Relaxed crystal structures

Rb3SbTe4 (I-43m), relaxed in r2SCAN:
{"group": "I-43m", "cell": {"a": 8.856}, "sites": [["Rb", "6b", 0, 0.5, 0.5], ["Sb", "2a", 0, 0, 0], ["Te", "8c", 0.1792, 0.1792, 0.1792]]}

Cs2La3SbTe4 (R-3m), relaxed in r2SCAN+rVV10:
{"group": "R-3m", "cell": {"a": 4.697, "c": 64.585}, "sites": [["Sb", "3a", 0, 0, 0], ["Cs", "6c", 0, 0, 0.0978], ["Te", "6c", 0, 0, 0.1941], ["La", "6c", 0, 0, 0.3042], ["Te", "6c", 0, 0, 0.3897], ["La", "3b", 0, 0, 0.5]]}

Cs2Ac3SbTe4 (R-3m), relaxed in r2SCAN+rVV10:
{"group": "R-3m", "cell": {"a": 4.847, "c": 65.104}, "sites": [["Sb", "3a", 0, 0, 0], ["Cs", "6c", 0, 0, 0.0982], ["Te", "6c", 0, 0, 0.1948], ["Ac", "6c", 0, 0, 0.3034], ["Te", "6c", 0, 0, 0.3912], ["Ac", "3b", 0, 0, 0.5]]}

Cs2Ac3SbPo4 (R-3m), relaxed in r2SCAN+rVV10:
{"group": "R-3m", "cell": {"a": 4.906, "c": 66.286}, "sites": [["Sb", "3a", 0, 0, 0], ["Cs", "6c", 0, 0, 0.0978], ["Po", "6c", 0, 0, 0.1955], ["Ac", "6c", 0, 0, 0.3043], ["Po", "6c", 0, 0, 0.391], ["Ac", "3b", 0, 0, 0.5]]}

Fr2Ac3SbPo4 (R-3m), relaxed in r2SCAN+rVV10:
{"group": "R-3m", "cell": {"a": 4.91, "c": 67.39}, "sites": [["Sb", "3a", 0, 0, 0], ["Fr", "6c", 0, 0, 0.0975], ["Po", "6c", 0, 0, 0.1949], ["Ac", "6c", 0, 0, 0.3048], ["Po", "6c", 0, 0, 0.39], ["Ac", "3b", 0, 0, 0.5]]}

Ra4AcSbPo4 (I4/m), relaxed in r2SCAN+rVV10:
{"group": "I4/m", "cell": {"a": 11.448, "c": 7.203}, "sites": [["Ac", "2a", 0, 0, 0], ["Sb", "2b", 0, 0, 0.5], ["Ra", "8h", 0.207, 0.4068, 0], ["Po", "8h", 0.2876, 0.0935, 0]]}

Ra4AcSbPo4 (I4/mmm), relaxed in r2SCAN+rVV10:
{"group": "I4/mmm", "cell": {"a": 5.098, "c": 36.215}, "sites": [["Ac", "2a", 0, 0, 0], ["Sb", "2b", 0, 0, 0.5], ["Po", "4e", 0, 0, 0.0962], ["Ra", "4e", 0, 0, 0.1988], ["Po", "4e", 0, 0, 0.3005], ["Ra", "4e", 0, 0, 0.4028]]}

Fr2Ac3SbPo4 (R-3m), relaxed in r2SCAN+rVV10:
{"group": "R-3m", "cell": {"a": 4.904, "c": 134.783}, "sites": [["Ac", "3a", 0, 0, 0], ["Sb", "6c", 0, 0, 0.3191], ["Ac", "6c", 0, 0, 0.3618], ["Po", "6c", 0, 0, 0.0426], ["Fr", "6c", 0, 0, 0.2704], ["Po", "6c", 0, 0, 0.0834], ["Ac", "6c", 0, 0, 0.4309], ["Po", "6c", 0, 0, 0.2216], ["Fr", "6c", 0, 0, 0.1321], ["Po", "6c", 0, 0, 0.1808], ["Ac", "3b", 0, 0, 0.5]]}
